Relaxed surfaces of Ir3Zn8 (C2/m)

Miller indices refer to the conventional cell with roughly a = 9.5 Å, b = 3.2 Å, c = 10.7 Å, beta = 104.2°. A slab's termination, or an adsorbate's site, needn't be the most stable one. Unless it was free, the lattice is the bulk crystal's, which may come from another functional.

A (31-2) slab (12 Ir and 32 Zn atoms), relaxed in RPBE:
44
Lattice="6.7566 0 0 0.3639 10.8371 0 0 0 21.0427" pbc="T T F"
Zn 5.058 5.025 6.613
Zn 5.098 2.063 6.916
Zn 2.142 9.114 7
Zn 0.809 2.881 7.143
Zn 4.871 9.625 7.101
Zn 2.591 0.995 7.163
Zn 6.434 7.447 7.223
Zn 1.677 5.648 7.27
Ir 3.911 7.189 7.331
Ir 0.125 0.243 7.457
Ir 3.215 3.627 7.616
Ir 4.47 0.572 9.085
Ir 1.558 7.595 9.133
Zn 3.297 5.628 9.343
Zn 6.551 9.445 9.282
Zn 5.155 3.74 9.386
Zn 6.795 1.749 9.509
Ir 0.988 4.276 9.539
Zn 4.092 8.393 9.531
Zn 2.334 10.445 9.466
Zn 5.985 6.308 9.618
Zn 2.655 2.277 9.699
Zn 4.564 10.167 11.344
Zn 1.234 6.136 11.425
Zn 3.127 4.051 11.512
Ir 6.231 8.168 11.504
Zn 0.424 10.695 11.534
Zn 4.885 1.999 11.577
Zn 3.922 6.816 11.7
Zn 2.064 8.704 11.657
Zn 0.668 3 11.76
Ir 5.662 4.849 11.91
Ir 2.386 1.035 11.958
Ir 4.004 8.817 13.427
Ir 6.73 1.364 13.585
Ir 3.308 5.255 13.712
Zn 0.785 4.997 13.82
Zn 5.542 6.796 13.773
Zn 4.264 0.613 13.879
Zn 2.349 2.819 13.941
Zn 6.41 9.563 13.9
Zn 5.078 3.33 14.043
Zn 2.121 10.381 14.126
Zn 2.161 7.419 14.429

A (31-2) slab with Cl added as an adsorbate (1 Cl, 12 Ir and 32 Zn atoms), relaxed in RPBE with the first 22 atoms held:
45
Lattice="6.7566 0 0 0.3639 10.8371 0 0 0 21.0427" pbc="T T F"
Zn 5.058 5.025 5.363
Zn 5.098 2.063 5.666
Zn 2.142 9.114 5.75
Zn 2.591 0.995 5.913
Zn 0.809 2.881 5.893
Zn 4.871 9.625 5.851
Zn 1.677 5.648 6.02
Zn 6.434 7.447 5.973
Ir 3.911 7.189 6.081
Ir 0.125 0.243 6.207
Ir 3.215 3.627 6.366
Ir 4.47 0.572 7.835
Ir 1.558 7.595 7.883
Zn 6.551 9.445 8.032
Zn 5.155 3.74 8.136
Zn 3.297 5.628 8.093
Zn 2.334 10.445 8.216
Zn 6.795 1.749 8.259
Ir 0.988 4.276 8.289
Zn 4.092 8.393 8.281
Zn 2.655 2.277 8.449
Zn 5.985 6.308 8.368
Zn 4.558 10.162 10.103
Zn 3.156 4.046 10.246
Zn 1.248 6.139 10.206
Zn 4.891 1.988 10.316
Ir 6.218 8.166 10.264
Zn 0.428 10.705 10.263
Zn 2.029 8.676 10.434
Zn 0.665 2.992 10.499
Zn 3.938 6.817 10.466
Ir 2.383 1.036 10.69
Ir 5.698 4.873 10.653
Ir 3.939 8.797 12.173
Ir 6.721 1.365 12.333
Ir 3.311 5.25 12.431
Zn 4.229 0.637 12.627
Zn 0.808 4.938 12.553
Zn 5.51 6.781 12.611
Zn 6.339 9.618 12.571
Zn 2.373 2.817 12.677
Zn 5.08 3.349 12.761
Zn 2.099 10.38 12.867
Zn 2.277 7.395 13.458
Cl 6.95 7.114 14.649

A (31-2) slab with Cl added as an adsorbate (1 Cl, 12 Ir and 32 Zn atoms), relaxed in RPBE with the first 22 atoms held:
45
Lattice="6.7566 0 0 0.3639 10.8371 0 0 0 21.0427" pbc="T T F"
Zn 5.058 5.025 5.363
Zn 5.098 2.063 5.666
Zn 2.142 9.114 5.75
Zn 2.591 0.995 5.913
Zn 0.809 2.881 5.893
Zn 4.871 9.625 5.851
Zn 1.677 5.648 6.02
Zn 6.434 7.447 5.973
Ir 3.911 7.189 6.081
Ir 0.125 0.243 6.207
Ir 3.215 3.627 6.366
Ir 4.47 0.572 7.835
Ir 1.558 7.595 7.883
Zn 6.551 9.445 8.032
Zn 5.155 3.74 8.136
Zn 3.297 5.628 8.093
Zn 2.334 10.445 8.216
Zn 6.795 1.749 8.259
Ir 0.988 4.276 8.289
Zn 4.092 8.393 8.281
Zn 2.655 2.277 8.449
Zn 5.985 6.308 8.368
Zn 4.552 10.186 10.116
Zn 1.25 6.138 10.172
Zn 3.131 3.984 10.32
Ir 6.219 8.176 10.252
Zn 0.429 10.717 10.272
Zn 4.874 1.959 10.367
Zn 3.904 6.837 10.423
Zn 2.045 8.721 10.381
Zn 0.658 3.024 10.527
Ir 5.654 4.89 10.624
Ir 2.377 1.062 10.708
Ir 3.944 8.821 12.164
Ir 6.647 1.384 12.31
Ir 3.264 5.32 12.439
Zn 5.496 6.813 12.517
Zn 0.755 5.025 12.561
Zn 6.354 9.603 12.601
Zn 5.058 3.405 12.735
Zn 4.199 0.644 12.807
Zn 2.286 2.83 12.802
Zn 2.071 10.411 12.899
Zn 2.071 7.469 13.161
Cl 2.752 1.43 14.773

A (31-2) slab with OH added as an adsorbate (1 H, 12 Ir, 1 O and 32 Zn atoms), relaxed in RPBE with the first 22 atoms held:
46
Lattice="6.7566 0 0 0.3639 10.8371 0 0 0 21.0427" pbc="T T F"
Zn 5.058 5.025 5.363
Zn 5.098 2.063 5.666
Zn 2.142 9.114 5.75
Zn 2.591 0.995 5.913
Zn 0.809 2.881 5.893
Zn 4.871 9.625 5.851
Zn 1.677 5.648 6.02
Zn 6.434 7.447 5.973
Ir 3.911 7.189 6.081
Ir 0.125 0.243 6.207
Ir 3.215 3.627 6.366
Ir 4.47 0.572 7.835
Ir 1.558 7.595 7.883
Zn 6.551 9.445 8.032
Zn 5.155 3.74 8.136
Zn 3.297 5.628 8.093
Zn 2.334 10.445 8.216
Zn 6.795 1.749 8.259
Ir 0.988 4.276 8.289
Zn 4.092 8.393 8.281
Zn 2.655 2.277 8.449
Zn 5.985 6.308 8.368
Zn 4.584 10.166 10.092
Zn 1.234 6.137 10.197
Ir 6.222 8.162 10.247
Zn 4.901 1.997 10.325
Zn 3.15 4.053 10.264
Zn 0.438 10.671 10.326
Zn 2.046 8.664 10.417
Zn 0.678 2.97 10.493
Zn 3.945 6.798 10.479
Ir 2.405 1.026 10.68
Ir 5.697 4.844 10.657
Ir 3.968 8.811 12.148
Ir 6.757 1.364 12.357
Zn 0.82 4.878 12.531
Ir 3.319 5.238 12.472
Zn 4.295 0.586 12.613
Zn 5.526 6.767 12.581
Zn 2.399 2.785 12.684
Zn 6.399 9.54 12.711
Zn 5.093 3.33 12.786
Zn 2.163 10.421 12.877
Zn 2.223 7.401 13.332
O 6.983 7.726 13.882
H 6.765 7.743 14.83

A (31-2) slab with OH added as an adsorbate (1 H, 12 Ir, 1 O and 32 Zn atoms), relaxed in RPBE with the first 22 atoms held:
46
Lattice="6.7566 0 0 0.3639 10.8371 0 0 0 21.0427" pbc="T T F"
Zn 5.058 5.025 5.363
Zn 5.098 2.063 5.666
Zn 2.142 9.114 5.75
Zn 2.591 0.995 5.913
Zn 0.809 2.881 5.893
Zn 4.871 9.625 5.851
Zn 1.677 5.648 6.02
Zn 6.434 7.447 5.973
Ir 3.911 7.189 6.081
Ir 0.125 0.243 6.207
Ir 3.215 3.627 6.366
Ir 4.47 0.572 7.835
Ir 1.558 7.595 7.883
Zn 6.551 9.445 8.032
Zn 5.155 3.74 8.136
Zn 3.297 5.628 8.093
Zn 2.334 10.445 8.216
Zn 6.795 1.749 8.259
Ir 0.988 4.276 8.289
Zn 4.092 8.393 8.281
Zn 2.655 2.277 8.449
Zn 5.985 6.308 8.368
Zn 4.563 10.197 10.061
Zn 0.475 10.685 10.247
Zn 4.883 2.031 10.297
Zn 2.99 4.052 10.256
Ir 6.256 8.154 10.279
Zn 1.112 6.046 10.357
Ir 5.494 4.801 10.5
Zn 3.9 6.827 10.523
Zn 2.05 8.6 10.542
Zn 0.605 3.073 10.584
Ir 2.407 1.11 10.723
Ir 4.155 8.862 12.154
Ir 0.091 1.298 12.343
Ir 3.5 5.113 12.489
Zn 5.717 6.709 12.501
Zn 4.356 0.616 12.594
Zn 6.536 9.586 12.624
Zn 2.33 2.831 12.739
Zn 5.264 3.282 12.742
Zn 2.264 10.356 12.906
Zn 1.398 5.209 13.729
Zn 3.028 7.325 13.667
O 6.543 6.09 14.307
H 5.85 5.509 14.669

A (201) slab (9 Ir and 24 Zn atoms), relaxed in RPBE with the first 13 atoms held:
33
Lattice="3.1617 0 0 -1.5808 12.9572 0 0 0 25.6636" pbc="T T F"
Zn 0 1.817 10.685
Zn 0 12.63 11.069
Zn 1.581 10.478 11.407
Zn 0 8.334 11.791
Zn 1.581 6.186 12.098
Ir 0 4.091 12.541
Zn 1.581 2.048 12.844
Ir 0 0 13.193
Zn 0 10.909 13.541
Ir 1.581 8.867 13.845
Zn 0 6.771 14.288
Zn 1.581 4.623 14.594
Zn 0 2.479 14.979
Zn 0 7.442 7.246
Zn 1.581 9.594 7.341
Zn 0 3.174 7.814
Zn 1.581 5.399 7.945
Zn 1.581 12.271 8.564
Ir 1.581 1.359 8.754
Ir 0 10.294 9.307
Zn 1.581 8.175 9.61
Ir 0 6.148 9.968
Zn 1.581 3.992 10.337
Zn 1.581 0.333 15.395
Zn 1.581 11.079 15.626
Zn 0 8.931 16.006
Ir 1.581 6.755 16.418
Ir 1.581 2.671 16.96
Zn 0 4.748 17.1
Ir 0 11.65 17.568
Zn 0 0.766 17.801
Zn 0 7.57 18.31
Zn 1.581 9.817 18.466

A (201) slab (9 Ir and 24 Zn atoms), relaxed in RPBE with the first 17 atoms held:
33
Lattice="3.1617 0 0 -1.5808 12.9572 0 0 0 25.6636" pbc="T T F"
Zn 0 7.442 5.996
Zn 1.581 9.594 6.091
Zn 0 3.174 6.564
Zn 1.581 5.399 6.695
Zn 1.581 12.271 7.314
Ir 1.581 1.359 7.504
Ir 0 10.294 8.057
Zn 1.581 8.175 8.36
Ir 0 6.148 8.718
Zn 1.581 3.992 9.087
Zn 0 1.817 9.435
Zn 0 12.63 9.819
Zn 1.581 10.478 10.157
Zn 0 8.334 10.541
Zn 1.581 6.186 10.848
Ir 0 4.091 11.291
Zn 1.581 2.048 11.594
Ir 0 0.014 11.991
Zn 0 10.912 12.236
Ir 1.581 8.863 12.567
Zn 0 6.742 13.009
Zn 1.581 4.637 13.45
Zn 0 2.488 13.605
Zn 1.581 0.374 14.155
Zn 1.581 11.125 14.343
Zn 0 8.966 14.714
Ir 1.581 6.807 15.153
Ir 1.581 2.739 15.615
Zn 0 4.805 15.872
Ir 0 11.711 16.296
Zn 0 0.842 16.504
Zn 0 7.642 17.037
Zn 1.581 9.875 17.183

A (201) slab (9 Ir and 24 Zn atoms), relaxed in RPBE with the first 17 atoms held:
33
Lattice="3.1617 0 0 -1.5808 12.9572 0 0 0 25.6636" pbc="T T F"
Zn 1.581 9.817 5.948
Zn 0 7.57 6.104
Zn 0 0.766 6.612
Ir 0 11.65 6.846
Zn 0 4.748 7.314
Ir 1.581 2.671 7.453
Ir 1.581 6.755 7.996
Zn 0 8.931 8.408
Zn 1.581 11.079 8.787
Zn 1.581 0.333 9.018
Zn 0 2.479 9.435
Zn 1.581 4.623 9.819
Zn 0 6.771 10.126
Ir 1.581 8.867 10.569
Zn 0 10.909 10.872
Ir 0 0 11.221
Zn 1.581 2.048 11.569
Ir 0 4.082 11.858
Zn 1.581 6.183 12.286
Zn 0 8.322 12.614
Zn 1.581 10.496 12.986
Zn 0 12.601 13.437
Zn 0 1.862 13.613
Zn 1.581 4.015 14.078
Ir -0.001 6.178 14.423
Zn 1.581 8.209 14.796
Ir 0 10.331 15.106
Ir 1.581 1.408 15.575
Zn 1.581 12.319 15.867
Zn 0 3.205 16.549
Zn 1.581 5.436 16.452
Zn 1.581 9.628 17.067
Zn 0 7.477 17.154

A (201) slab with Cl added as an adsorbate (1 Cl, 18 Ir and 48 Zn atoms), relaxed in RPBE with the first 34 atoms held:
67
Lattice="6.3234 0 0 -1.5808 12.9572 0 0 0 25.6636" pbc="T T F"
Zn 1.581 9.817 5.948
Zn 4.743 9.817 5.948
Zn 0 7.57 6.104
Zn 3.162 7.57 6.104
Zn 0 0.766 6.612
Zn 3.162 0.766 6.612
Ir 0 11.65 6.846
Ir 3.162 11.65 6.846
Zn 0 4.748 7.314
Zn 3.162 4.748 7.314
Ir 1.581 2.671 7.453
Ir 4.743 2.671 7.453
Ir 1.581 6.755 7.996
Ir 4.743 6.755 7.996
Zn 0 8.931 8.408
Zn 3.162 8.931 8.408
Zn 1.581 11.079 8.787
Zn 4.743 11.079 8.787
Zn 1.581 0.333 9.018
Zn 4.743 0.333 9.018
Zn 0 2.479 9.435
Zn 3.162 2.479 9.435
Zn 1.581 4.623 9.819
Zn 4.743 4.623 9.819
Zn 0 6.771 10.126
Zn 3.162 6.771 10.126
Ir 1.581 8.867 10.569
Ir 4.743 8.867 10.569
Zn 0 10.909 10.872
Zn 3.162 10.909 10.872
Ir 0 0 11.221
Ir 3.162 0 11.221
Zn 1.581 2.048 11.569
Zn 4.743 2.048 11.569
Ir -0.002 4.118 11.846
Ir 3.162 4.045 11.855
Zn 1.746 6.181 12.334
Zn 4.572 6.184 12.342
Zn 0.002 8.185 12.54
Zn 3.152 8.479 12.685
Zn 1.448 10.437 13.038
Zn 4.865 10.464 13.025
Zn 3.13 12.502 13.395
Zn 3.172 1.829 13.532
Zn 0.03 12.584 13.468
Zn -0.013 1.711 13.664
Zn 1.511 3.939 14.052
Zn 4.805 3.95 14.054
Ir 0.002 6.146 14.237
Ir 3.149 5.967 14.732
Zn 4.788 8.152 14.812
Zn 1.524 8.151 14.878
Ir 3.165 10.225 14.986
Ir -0.027 10.312 15.314
Ir 1.709 1.418 15.568
Ir 4.613 1.442 15.574
Zn 4.707 12.384 15.798
Zn 1.62 12.252 15.857
Zn 3.132 3.493 16.216
Zn 5.046 5.471 16.487
Zn 1.273 5.566 16.508
Zn 0.02 3.064 16.621
Zn 3.245 7.452 16.966
Zn 1.695 9.8 17.211
Zn 4.576 9.921 17.224
Zn -0.119 7.771 17.327
Cl 3.119 10.546 19.046

A (201) slab with Cl added as an adsorbate (1 Cl, 18 Ir and 48 Zn atoms), relaxed in RPBE with the first 34 atoms held:
67
Lattice="6.3234 0 0 -1.5808 12.9572 0 0 0 25.6636" pbc="T T F"
Zn 0 7.442 5.996
Zn 3.162 7.442 5.996
Zn 1.581 9.594 6.091
Zn 4.743 9.594 6.091
Zn 0 3.174 6.564
Zn 3.162 3.174 6.564
Zn 1.581 5.399 6.695
Zn 4.743 5.399 6.695
Zn 1.581 12.271 7.314
Zn 4.743 12.271 7.314
Ir 1.581 1.359 7.504
Ir 4.743 1.359 7.504
Ir 0 10.294 8.057
Ir 3.162 10.294 8.057
Zn 1.581 8.175 8.36
Zn 4.743 8.175 8.36
Ir 0 6.148 8.718
Ir 3.162 6.148 8.718
Zn 1.581 3.992 9.087
Zn 4.743 3.992 9.087
Zn 0 1.817 9.435
Zn 3.162 1.817 9.435
Zn 0 12.63 9.819
Zn 3.162 12.63 9.819
Zn 1.581 10.478 10.157
Zn 4.743 10.478 10.157
Zn 0 8.334 10.541
Zn 3.162 8.334 10.541
Zn 1.581 6.186 10.848
Zn 4.743 6.186 10.848
Ir 0 4.091 11.291
Ir 3.162 4.091 11.291
Zn 1.581 2.048 11.594
Zn 4.743 2.048 11.594
Ir 4.745 12.932 11.941
Ir 3.165 0.048 12.013
Zn 0.1 10.908 12.25
Zn 3.068 10.906 12.244
Ir 1.579 8.78 12.546
Ir 4.748 8.94 12.607
Zn -0.133 6.786 13.092
Zn 3.295 6.812 13.111
Zn 4.704 4.606 13.424
Zn 1.621 4.74 13.391
Zn 3.141 2.457 13.557
Zn 0.039 2.616 13.646
Zn 1.494 0.441 14.141
Zn 4.845 0.456 14.139
Zn 4.739 11.126 14.184
Zn 1.594 11.39 14.52
Zn 0.158 9.109 14.781
Zn 3.015 9.086 14.764
Ir 1.563 6.857 15.071
Ir 4.766 7.177 15.428
Ir 1.702 2.843 15.612
Ir 4.643 2.831 15.581
Zn -0.033 4.859 15.792
Zn 3.224 4.977 15.806
Ir -0.268 11.803 16.304
Ir 3.445 11.819 16.313
Zn 3.161 0.799 16.45
Zn 0.015 1.135 16.594
Zn 4.736 9.613 16.806
Zn 0.174 7.347 17.211
Zn 2.993 7.405 17.182
Zn 1.591 10.967 17.734
Cl 1.588 7.766 19.097

A (201) slab with Cl added as an adsorbate (1 Cl, 18 Ir and 48 Zn atoms), relaxed in RPBE with the first 34 atoms held:
67
Lattice="6.3234 0 0 -1.5808 12.9572 0 0 0 25.6636" pbc="T T F"
Zn 1.581 9.817 5.948
Zn 4.743 9.817 5.948
Zn 0 7.57 6.104
Zn 3.162 7.57 6.104
Zn 0 0.766 6.612
Zn 3.162 0.766 6.612
Ir 0 11.65 6.846
Ir 3.162 11.65 6.846
Zn 0 4.748 7.314
Zn 3.162 4.748 7.314
Ir 1.581 2.671 7.453
Ir 4.743 2.671 7.453
Ir 1.581 6.755 7.996
Ir 4.743 6.755 7.996
Zn 0 8.931 8.408
Zn 3.162 8.931 8.408
Zn 1.581 11.079 8.787
Zn 4.743 11.079 8.787
Zn 1.581 0.333 9.018
Zn 4.743 0.333 9.018
Zn 0 2.479 9.435
Zn 3.162 2.479 9.435
Zn 1.581 4.623 9.819
Zn 4.743 4.623 9.819
Zn 0 6.771 10.126
Zn 3.162 6.771 10.126
Ir 1.581 8.867 10.569
Ir 4.743 8.867 10.569
Zn 0 10.909 10.872
Zn 3.162 10.909 10.872
Ir 0 0 11.221
Ir 3.162 0 11.221
Zn 1.581 2.048 11.569
Zn 4.743 2.048 11.569
Ir -0.002 4.053 11.849
Ir 3.162 4.114 11.86
Zn 1.425 6.19 12.312
Zn 4.896 6.198 12.312
Zn 3.147 8.242 12.552
Zn 0.017 8.427 12.708
Zn 1.621 10.493 12.988
Zn 4.7 10.468 13.035
Zn -0.026 12.566 13.427
Zn 0.001 1.85 13.526
Zn 3.183 12.587 13.451
Zn 3.161 1.768 13.68
Zn 1.609 3.988 14.059
Zn 4.712 3.982 14.056
Ir 3.157 6.141 14.212
Ir -0.002 6.083 14.724
Zn 4.642 8.184 14.806
Zn 1.701 8.187 14.882
Ir 0.038 10.244 15.104
Ir 3.109 10.382 15.165
Ir 1.435 1.467 15.572
Ir 4.888 1.456 15.577
Zn 1.55 12.445 15.802
Zn 4.777 12.26 15.893
Zn -0.011 3.522 16.253
Zn 1.872 5.548 16.488
Zn 4.439 5.583 16.459
Zn 3.163 3.093 16.603
Zn 0.082 7.592 16.957
Zn 4.709 9.658 17.067
Zn 1.532 10.093 17.293
Zn 2.999 7.673 17.627
Cl 1.524 10.554 19.45

A (201) slab (18 Ir and 48 Zn atoms), relaxed in RPBE with the first 34 atoms held:
66
Lattice="6.3234 0 0 -1.5808 12.9572 0 0 0 25.6636" pbc="T T F"
Zn 1.581 9.817 5.948
Zn 4.743 9.817 5.948
Zn 0 7.57 6.104
Zn 3.162 7.57 6.104
Zn 0 0.766 6.612
Zn 3.162 0.766 6.612
Ir 0 11.65 6.846
Ir 3.162 11.65 6.846
Zn 0 4.748 7.314
Zn 3.162 4.748 7.314
Ir 1.581 2.671 7.453
Ir 4.743 2.671 7.453
Ir 1.581 6.755 7.996
Ir 4.743 6.755 7.996
Zn 0 8.931 8.408
Zn 3.162 8.931 8.408
Zn 1.581 11.079 8.787
Zn 4.743 11.079 8.787
Zn 1.581 0.333 9.018
Zn 4.743 0.333 9.018
Zn 0 2.479 9.435
Zn 3.162 2.479 9.435
Zn 1.581 4.623 9.819
Zn 4.743 4.623 9.819
Zn 0 6.771 10.126
Zn 3.162 6.771 10.126
Ir 1.581 8.867 10.569
Ir 4.743 8.867 10.569
Zn 0 10.909 10.872
Zn 3.162 10.909 10.872
Ir 0 0 11.221
Ir 3.162 0 11.221
Zn 1.581 2.048 11.569
Zn 4.743 2.048 11.569
Ir -0.001 4.118 11.851
Ir 3.16 4.054 11.868
Zn 1.73 6.184 12.343
Zn 4.587 6.181 12.345
Zn -0.007 8.229 12.569
Zn 3.165 8.456 12.653
Zn 1.515 10.46 12.988
Zn 4.802 10.493 12.983
Zn 3.127 12.546 13.422
Zn 0.03 12.58 13.45
Zn 3.168 1.839 13.542
Zn -0.006 1.719 13.677
Zn 1.514 3.94 14.059
Zn 4.805 3.943 14.058
Ir -0.004 6.133 14.257
Ir 3.156 5.963 14.77
Zn 1.55 8.113 14.803
Zn 4.767 8.11 14.805
Ir 3.167 10.243 15.036
Ir -0.016 10.282 15.147
Ir 1.714 1.385 15.578
Ir 4.608 1.388 15.585
Zn 4.731 12.343 15.82
Zn 1.593 12.21 15.898
Zn 3.151 3.45 16.232
Zn 5.045 5.449 16.502
Zn 1.272 5.475 16.507
Zn 0.005 2.998 16.651
Zn 3.177 7.364 17.088
Zn 1.635 9.582 17.054
Zn 4.67 9.612 17.058
Zn -0.021 7.563 17.59

A (201) slab with OH added as an adsorbate (1 H, 18 Ir, 1 O and 48 Zn atoms), relaxed in RPBE with the first 34 atoms held:
68
Lattice="6.3234 0 0 -1.5808 12.9572 0 0 0 25.6636" pbc="T T F"
Zn 0 7.442 5.996
Zn 3.162 7.442 5.996
Zn 1.581 9.594 6.091
Zn 4.743 9.594 6.091
Zn 0 3.174 6.564
Zn 3.162 3.174 6.564
Zn 1.581 5.399 6.695
Zn 4.743 5.399 6.695
Zn 1.581 12.271 7.314
Zn 4.743 12.271 7.314
Ir 1.581 1.359 7.504
Ir 4.743 1.359 7.504
Ir 0 10.294 8.057
Ir 3.162 10.294 8.057
Zn 1.581 8.175 8.36
Zn 4.743 8.175 8.36
Ir 0 6.148 8.718
Ir 3.162 6.148 8.718
Zn 1.581 3.992 9.087
Zn 4.743 3.992 9.087
Zn 0 1.817 9.435
Zn 3.162 1.817 9.435
Zn 0 12.63 9.819
Zn 3.162 12.63 9.819
Zn 1.581 10.478 10.157
Zn 4.743 10.478 10.157
Zn 0 8.334 10.541
Zn 3.162 8.334 10.541
Zn 1.581 6.186 10.848
Zn 4.743 6.186 10.848
Ir 0 4.091 11.291
Ir 3.162 4.091 11.291
Zn 1.581 2.048 11.594
Zn 4.743 2.048 11.594
Ir 3.165 0.039 12.007
Ir 4.743 12.939 11.952
Zn 0.077 10.908 12.246
Zn 3.089 10.905 12.244
Ir 1.579 8.799 12.549
Ir 4.747 8.913 12.599
Zn -0.09 6.754 13.033
Zn 3.251 6.779 13.05
Zn 1.615 4.682 13.403
Zn 4.708 4.634 13.472
Zn 3.154 2.456 13.563
Zn 0.014 2.581 13.651
Zn 1.512 0.419 14.146
Zn 4.821 0.425 14.146
Zn 4.741 11.11 14.217
Zn 1.586 11.318 14.483
Zn 0.109 9.04 14.749
Zn 3.058 9.027 14.739
Ir 1.565 6.819 15.066
Ir 4.763 7 15.31
Ir 1.689 2.787 15.619
Ir 4.641 2.789 15.608
Zn -0.008 4.807 15.825
Zn 3.181 4.914 15.854
Ir -0.222 11.769 16.304
Ir 3.39 11.78 16.308
Zn 3.161 0.761 16.487
Zn 0.005 1.062 16.574
Zn 4.739 9.658 16.859
Zn 0.125 7.469 17.111
Zn 3.042 7.495 17.086
Zn 1.588 10.429 17.465
O 1.582 8.407 18.349
H 1.594 8.361 19.323

A (201) slab with OH added as an adsorbate (1 H, 18 Ir, 1 O and 48 Zn atoms), relaxed in RPBE with the first 34 atoms held:
68
Lattice="6.3234 0 0 -1.5808 12.9572 0 0 0 25.6636" pbc="T T F"
Zn 0 7.442 5.996
Zn 3.162 7.442 5.996
Zn 1.581 9.594 6.091
Zn 4.743 9.594 6.091
Zn 0 3.174 6.564
Zn 3.162 3.174 6.564
Zn 1.581 5.399 6.695
Zn 4.743 5.399 6.695
Zn 1.581 12.271 7.314
Zn 4.743 12.271 7.314
Ir 1.581 1.359 7.504
Ir 4.743 1.359 7.504
Ir 0 10.294 8.057
Ir 3.162 10.294 8.057
Zn 1.581 8.175 8.36
Zn 4.743 8.175 8.36
Ir 0 6.148 8.718
Ir 3.162 6.148 8.718
Zn 1.581 3.992 9.087
Zn 4.743 3.992 9.087
Zn 0 1.817 9.435
Zn 3.162 1.817 9.435
Zn 0 12.63 9.819
Zn 3.162 12.63 9.819
Zn 1.581 10.478 10.157
Zn 4.743 10.478 10.157
Zn 0 8.334 10.541
Zn 3.162 8.334 10.541
Zn 1.581 6.186 10.848
Zn 4.743 6.186 10.848
Ir 0 4.091 11.291
Ir 3.162 4.091 11.291
Zn 1.581 2.048 11.594
Zn 4.743 2.048 11.594
Ir 3.165 0.034 11.983
Ir 4.737 12.942 11.966
Zn 3.097 10.898 12.234
Zn 0.061 10.913 12.26
Ir 1.568 8.819 12.568
Ir 4.753 8.889 12.591
Zn -0.021 6.74 12.98
Zn 3.223 6.756 13.066
Zn 1.605 4.655 13.423
Zn 4.751 4.642 13.464
Zn 3.163 2.469 13.551
Zn 0.005 2.531 13.662
Zn 1.548 0.386 14.133
Zn 4.773 0.395 14.151
Zn 4.697 11.09 14.232
Zn 1.585 11.213 14.496
Zn 3.096 8.947 14.715
Zn 0.069 9.039 14.789
Ir 1.551 6.794 15.121
Ir 4.891 6.891 15.219
Ir 4.627 2.746 15.617
Ir 1.702 2.753 15.613
Zn 3.199 4.887 15.824
Zn 0.008 4.741 15.869
Ir -0.249 11.742 16.279
Ir 3.332 11.785 16.327
Zn 3.126 0.735 16.517
Zn 0.005 1.033 16.564
Zn 3.17 7.45 16.983
Zn 4.622 9.7 16.971
Zn 0.186 7.568 17.156
Zn 1.566 10.436 17.559
O 0.816 8.856 18.61
H 1.392 8.482 19.298

A (201) slab (18 Ir and 48 Zn atoms), relaxed in RPBE with the first 34 atoms held:
66
Lattice="6.3234 0 0 -1.5808 12.9572 0 0 0 25.6636" pbc="T T F"
Zn 0 7.442 5.996
Zn 3.162 7.442 5.996
Zn 1.581 9.594 6.091
Zn 4.743 9.594 6.091
Zn 0 3.174 6.564
Zn 3.162 3.174 6.564
Zn 1.581 5.399 6.695
Zn 4.743 5.399 6.695
Zn 1.581 12.271 7.314
Zn 4.743 12.271 7.314
Ir 1.581 1.359 7.504
Ir 4.743 1.359 7.504
Ir 0 10.294 8.057
Ir 3.162 10.294 8.057
Zn 1.581 8.175 8.36
Zn 4.743 8.175 8.36
Ir 0 6.148 8.718
Ir 3.162 6.148 8.718
Zn 1.581 3.992 9.087
Zn 4.743 3.992 9.087
Zn 0 1.817 9.435
Zn 3.162 1.817 9.435
Zn 0 12.63 9.819
Zn 3.162 12.63 9.819
Zn 1.581 10.478 10.157
Zn 4.743 10.478 10.157
Zn 0 8.334 10.541
Zn 3.162 8.334 10.541
Zn 1.581 6.186 10.848
Zn 4.743 6.186 10.848
Ir 0 4.091 11.291
Ir 3.162 4.091 11.291
Zn 1.581 2.048 11.594
Zn 4.743 2.048 11.594
Ir 3.164 0.031 12.001
Ir -1.58 12.952 11.979
Zn 0.057 10.912 12.24
Zn 3.108 10.909 12.236
Ir 1.58 8.816 12.566
Ir 4.745 8.902 12.557
Zn -0.082 6.745 13.03
Zn 3.243 6.759 13.04
Zn 1.6 4.663 13.418
Zn 4.725 4.63 13.485
Zn 0.009 2.536 13.646
Zn 3.155 2.472 13.577
Zn 1.554 0.394 14.158
Zn 4.776 0.401 14.156
Zn 4.739 11.125 14.241
Zn 1.588 11.209 14.441
Zn 0.033 9.009 14.713
Zn 3.133 8.994 14.707
Ir 1.57 6.788 15.071
Ir 4.76 6.93 15.292
Ir 1.66 2.772 15.624
Ir 4.668 2.765 15.616
Zn -0.014 4.802 15.866
Zn 3.185 4.883 15.889
Ir -0.154 11.717 16.291
Ir 3.321 11.734 16.296
Zn 3.158 0.762 16.493
Zn 0.008 0.969 16.53
Zn 4.736 9.684 17.005
Zn 0.201 7.667 17.072
Zn 2.964 7.662 17.061
Zn 1.591 10.086 17.288

A (10-1) slab (9 Ir and 24 Zn atoms), relaxed in RPBE:
33
Lattice="3.1617 0 0 0 12.5756 0 0 0 26.864" pbc="T T F"
Zn 0 3.336 7.589
Zn 1.581 1.134 7.946
Zn 0 6.671 8.109
Zn 0 9.739 8.633
Ir 1.581 4.796 9.044
Ir 0 12.277 9.415
Ir 1.581 7.955 9.759
Zn 0 3.102 10.289
Zn 1.581 10.574 10.591
Zn 0 6.018 10.787
Zn 1.581 1.032 10.961
Zn 0 8.738 11.704
Zn 1.581 4.192 12.182
Zn 0 11.824 12.317
Ir 0 2.081 12.774
Zn 1.581 6.882 12.779
Ir 1.581 9.942 13.432
Zn 1.581 0.427 14.085
Ir 0 5.228 14.09
Zn 0 8.061 14.547
Zn 1.581 3.117 14.682
Zn 0 11.146 15.16
Zn 1.581 6.277 15.903
Zn 0 1.291 16.077
Zn 1.581 9.31 16.273
Zn 0 4.207 16.575
Ir 1.581 11.93 17.105
Ir 0 7.607 17.449
Ir 1.581 2.513 17.82
Zn 0 10.146 18.23
Zn 0 0.638 18.755
Zn 1.581 6.175 18.918
Zn 0 3.973 19.275
